Relaxed structures: P63/mmc MoS2(0001) on P2/c GdTaO4(001)

10 cells of MoS2(0001) on 3 of GdTaO4(001), with [1-100] along [010]; the film is strained by −0.7% and −2.8% in the plane and +1.5% along its normal. The learned potential PET-MAD placed the film on the substrate, for up to three pairs of terminations. DFT then relaxed up to 6 Å on each side of the interface, with the rest of the substrate held and the rest of the film rigid, and the same atoms of each slab alone.

The interface (21 Gd, 40 Mo, 84 O, 80 S and 21 Ta atoms), relaxed in r2SCAN+rVV10:
246
Lattice="0 5.4617 0 -15.4229 0 0 0 0 56" pbc="T T F"
O -15.173 2.74 6.874
O -10.032 2.74 6.874
O -4.891 2.74 6.874
O -12.047 5.14 7.057
O -6.906 5.14 7.057
O -1.765 5.14 7.057
Ta -10.941 3.945 7.921
Ta -5.8 3.945 7.921
Ta -0.659 3.945 7.921
Gd -13.541 1.294 7.973
Gd -8.4 1.294 7.973
Gd -3.26 1.294 7.973
O -14.756 5.08 8.67
O -9.615 5.08 8.67
O -4.474 5.08 8.67
O -12.261 2.975 9.011
O -7.12 2.975 9.011
O -1.979 2.975 9.011
O -14.933 2.45 9.477
O -9.792 2.45 9.477
O -4.651 2.45 9.477
O -12.327 0.409 9.741
O -7.186 0.409 9.741
O -2.045 0.409 9.741
Ta -11.141 1.624 10.565
Ta -6 1.624 10.565
Ta -0.859 1.624 10.565
Gd -13.729 4.163 10.555
Gd -8.588 4.163 10.555
Gd -3.448 4.163 10.555
O -15.132 0.396 11.364
O -9.991 0.396 11.364
O -4.85 0.396 11.364
O -12.494 2.407 11.78
O -7.353 2.407 11.78
O -2.212 2.407 11.78
O -15.253 3.023 11.983
O -10.112 3.023 11.983
O -4.971 3.023 11.983
O -12.641 5.005 12.406
O -7.5 5.005 12.406
O -2.359 5.005 12.406
Gd -14.03 1.283 13.188
Gd -8.889 1.283 13.188
Gd -3.748 1.283 13.188
Ta -11.46 3.785 13.188
Ta -6.319 3.785 13.188
Ta -1.178 3.785 13.188
O -15.419 5.005 13.971
O -10.278 5.005 13.971
O -5.137 5.005 13.971
O -12.794 3.068 14.466
O -7.653 3.068 14.466
O -2.512 3.068 14.466
O -10.435 2.394 14.556
O -5.294 2.394 14.556
O -0.153 2.394 14.556
O -12.951 0.457 15.051
O -7.81 0.457 15.051
O -2.669 0.457 15.051
Ta -11.769 1.676 15.833
Ta -6.628 1.676 15.833
Ta -1.487 1.676 15.833
Gd -14.34 4.179 15.833
Gd -9.199 4.179 15.833
Gd -4.058 4.179 15.833
O -10.588 0.457 16.616
O -5.447 0.457 16.616
O -0.306 0.457 16.616
O -13.103 2.394 17.111
O -7.962 2.394 17.111
O -2.821 2.394 17.111
O -10.745 3.068 17.2
O -5.604 3.068 17.2
O -0.463 3.068 17.2
O -13.26 5.005 17.695
O -8.119 5.005 17.695
O -2.978 5.005 17.695
Gd -14.649 1.283 18.478
Gd -9.508 1.283 18.478
Gd -4.367 1.283 18.478
Ta -12.079 3.785 18.478
Ta -6.938 3.785 18.478
Ta -1.797 3.785 18.478
O -10.897 5.005 19.261
O -5.756 5.005 19.261
O -0.615 5.005 19.261
O -13.417 3.035 19.698
O -8.276 3.035 19.699
O -3.136 3.038 19.699
O -11.042 2.408 19.902
O -5.902 2.406 19.899
O -0.762 2.406 19.902
O -13.534 0.411 20.33
O -8.394 0.408 20.332
O -3.255 0.414 20.328
Ta -12.389 1.643 21.126
Ta -7.251 1.644 21.124
Ta -2.111 1.645 21.127
Gd -14.954 4.169 21.133
Gd -9.814 4.169 21.137
Gd -4.673 4.173 21.131
O -11.237 0.413 21.975
O -6.104 0.412 21.984
O -0.963 0.409 21.974
O -13.722 2.479 22.229
O -8.585 2.474 22.227
O -3.445 2.482 22.23
O -6.118 2.98 22.646
O -11.257 2.983 22.662
O -0.978 2.979 22.656
O -13.942 5.093 23.044
O -3.651 5.115 23.035
O -8.797 5.086 23.063
Ta -12.6 3.941 23.731
Ta -7.45 3.928 23.736
Ta -2.311 3.959 23.722
Gd -15.153 1.305 23.81
Gd -10.009 1.3 23.816
Gd -4.878 1.307 23.803
O -11.507 5.124 24.626
O -6.328 5.073 24.639
O -1.196 5.117 24.622
O -13.435 2.72 24.807
O -8.273 2.687 24.8
O -3.171 2.769 24.805
S -12.545 1.304 27.405
S -9.483 1.299 27.382
S -6.372 1.319 27.391
S -3.305 1.292 27.401
S -0.209 1.313 27.381
S -11.008 4.021 27.4
S -7.924 4.049 27.408
S -4.834 4.032 27.397
S -1.764 4.025 27.409
S -14.093 4.051 27.407
Mo -14.092 0.393 28.973
Mo -11.012 0.379 28.971
Mo -7.924 0.394 28.961
Mo -4.842 0.383 28.975
Mo -1.756 0.383 28.963
Mo -12.552 3.119 28.974
Mo -9.466 3.12 28.968
Mo -6.381 3.127 28.971
Mo -3.3 3.113 28.975
Mo -0.213 3.125 28.971
S -12.55 1.304 30.548
S -9.466 1.304 30.537
S -6.386 1.31 30.54
S -3.296 1.296 30.544
S -0.217 1.308 30.538
S -14.095 4.041 30.548
S -11.007 4.031 30.548
S -7.926 4.046 30.542
S -1.757 4.037 30.546
S -4.841 4.034 30.55
S -14.094 0.379 33.663
S -11.009 0.379 33.663
S -7.925 0.379 33.663
S -4.84 0.379 33.663
S -1.756 0.379 33.663
S -12.552 3.11 33.663
S -9.467 3.11 33.663
S -6.383 3.11 33.663
S -3.298 3.11 33.663
S -0.213 3.11 33.663
Mo -12.552 1.294 35.234
Mo -9.467 1.294 35.234
Mo -6.383 1.294 35.234
Mo -3.298 1.294 35.234
Mo -0.213 1.294 35.234
Mo -14.094 4.025 35.234
Mo -11.009 4.025 35.234
Mo -7.925 4.025 35.234
Mo -4.84 4.025 35.234
Mo -1.756 4.025 35.234
S -14.094 0.378 36.807
S -11.009 0.378 36.807
S -7.925 0.378 36.807
S -4.84 0.378 36.807
S -1.756 0.378 36.807
S -12.552 3.109 36.807
S -9.467 3.109 36.807
S -6.382 3.109 36.807
S -3.298 3.109 36.807
S -0.213 3.109 36.807
S -12.55 1.291 39.951
S -9.466 1.291 39.951
S -6.381 1.291 39.951
S -3.296 1.291 39.951
S -0.212 1.291 39.951
S -14.092 4.021 39.951
S -11.008 4.021 39.951
S -7.923 4.021 39.951
S -4.839 4.021 39.951
S -1.754 4.021 39.951
Mo -14.093 0.374 41.522
Mo -11.008 0.374 41.522
Mo -7.923 0.374 41.522
Mo -4.839 0.374 41.522
Mo -1.754 0.374 41.522
Mo -12.55 3.105 41.522
Mo -9.466 3.105 41.522
Mo -6.381 3.105 41.522
Mo -3.297 3.105 41.522
Mo -0.212 3.105 41.522
S -12.55 1.29 43.094
S -9.466 1.29 43.094
S -6.381 1.29 43.094
S -3.296 1.29 43.094
S -0.212 1.29 43.094
S -14.092 4.021 43.094
S -11.008 4.021 43.094
S -7.923 4.021 43.094
S -4.839 4.021 43.094
S -1.754 4.021 43.094
S -14.101 0.377 46.141
S -11.016 0.377 46.141
S -7.932 0.377 46.141
S -4.847 0.377 46.141
S -1.763 0.377 46.141
S -12.559 3.108 46.141
S -9.474 3.108 46.141
S -6.39 3.108 46.141
S -3.305 3.108 46.141
S -0.22 3.108 46.141
Mo -12.559 1.292 47.712
Mo -9.474 1.292 47.712
Mo -6.39 1.292 47.712
Mo -3.305 1.292 47.712
Mo -0.221 1.292 47.712
Mo -14.101 4.023 47.712
Mo -11.017 4.023 47.712
Mo -7.932 4.023 47.712
Mo -4.848 4.023 47.712
Mo -1.763 4.023 47.712
S -14.1 0.378 49.283
S -11.015 0.378 49.283
S -7.931 0.378 49.283
S -4.846 0.378 49.283
S -1.762 0.378 49.283
S -12.558 3.109 49.283
S -9.473 3.109 49.283
S -6.388 3.109 49.283
S -3.304 3.109 49.283
S -0.219 3.109 49.283

The strained slab of P63/mmc MoS2(0001) alone (40 Mo and 80 S atoms), relaxed in r2SCAN+rVV10:
120
Lattice="0 5.4617 0 -15.4229 0 0 0 0 35.84" pbc="T T F"
S -12.552 1.337 7.015
S -9.468 1.336 7.015
S -6.383 1.336 7.015
S -3.298 1.337 7.014
S -0.213 1.337 7.015
S -14.094 4.068 7.015
S -11.01 4.067 7.015
S -7.925 4.067 7.015
S -4.84 4.067 7.015
S -1.755 4.068 7.015
Mo -14.095 0.42 8.585
Mo -11.01 0.419 8.585
Mo -7.926 0.419 8.585
Mo -4.841 0.419 8.585
Mo -1.756 0.419 8.585
Mo -12.553 3.15 8.586
Mo -9.468 3.151 8.586
Mo -6.383 3.15 8.585
Mo -3.299 3.15 8.585
Mo -0.214 3.151 8.585
S -12.552 1.338 10.156
S -9.467 1.338 10.156
S -6.382 1.337 10.156
S -3.298 1.337 10.157
S -0.213 1.339 10.156
S -14.095 4.069 10.156
S -11.01 4.07 10.157
S -7.925 4.069 10.156
S -4.84 4.069 10.156
S -1.756 4.069 10.156
S -14.098 0.42 13.205
S -11.014 0.42 13.205
S -7.929 0.42 13.205
S -4.845 0.42 13.205
S -1.76 0.42 13.205
S -12.556 3.151 13.205
S -9.471 3.151 13.205
S -6.387 3.151 13.205
S -3.302 3.151 13.205
S -0.218 3.151 13.205
Mo -12.556 1.336 14.777
Mo -9.471 1.336 14.777
Mo -6.387 1.336 14.777
Mo -3.302 1.336 14.777
Mo -0.218 1.336 14.777
Mo -14.098 4.066 14.777
Mo -11.014 4.066 14.777
Mo -7.929 4.066 14.777
Mo -4.845 4.066 14.777
Mo -1.76 4.066 14.777
S -14.098 0.42 16.349
S -11.014 0.42 16.349
S -7.929 0.42 16.349
S -4.844 0.42 16.349
S -1.76 0.42 16.349
S -12.556 3.151 16.349
S -9.471 3.151 16.349
S -6.387 3.151 16.349
S -3.302 3.151 16.349
S -0.217 3.151 16.349
S -12.554 1.332 19.493
S -9.47 1.332 19.493
S -6.385 1.332 19.493
S -3.301 1.332 19.493
S -0.216 1.332 19.493
S -14.097 4.063 19.493
S -11.012 4.063 19.493
S -7.927 4.063 19.493
S -4.843 4.063 19.493
S -1.758 4.063 19.493
Mo -14.097 0.416 21.065
Mo -11.012 0.416 21.065
Mo -7.928 0.416 21.065
Mo -4.843 0.416 21.065
Mo -1.759 0.416 21.065
Mo -12.555 3.147 21.065
Mo -9.47 3.147 21.065
Mo -6.385 3.147 21.065
Mo -3.301 3.147 21.065
Mo -0.216 3.147 21.065
S -12.554 1.332 22.636
S -9.47 1.332 22.636
S -6.385 1.332 22.636
S -3.3 1.332 22.636
S -0.216 1.332 22.636
S -14.097 4.062 22.636
S -11.012 4.062 22.636
S -7.927 4.062 22.636
S -4.843 4.062 22.636
S -1.758 4.062 22.636
S -14.105 0.419 25.684
S -11.021 0.419 25.684
S -7.936 0.419 25.684
S -4.851 0.419 25.684
S -1.767 0.419 25.684
S -12.563 3.15 25.684
S -9.478 3.15 25.684
S -6.394 3.15 25.684
S -3.309 3.15 25.684
S -0.225 3.15 25.684
Mo -12.563 1.334 27.255
Mo -9.479 1.334 27.255
Mo -6.394 1.334 27.255
Mo -3.309 1.334 27.255
Mo -0.225 1.334 27.255
Mo -14.105 4.065 27.255
Mo -11.021 4.065 27.255
Mo -7.936 4.065 27.255
Mo -4.852 4.065 27.255
Mo -1.767 4.065 27.255
S -14.104 0.419 28.826
S -11.02 0.419 28.826
S -7.935 0.419 28.826
S -4.85 0.419 28.826
S -1.766 0.419 28.826
S -12.562 3.15 28.826
S -9.477 3.15 28.826
S -6.393 3.15 28.826
S -3.308 3.15 28.826
S -0.224 3.15 28.826
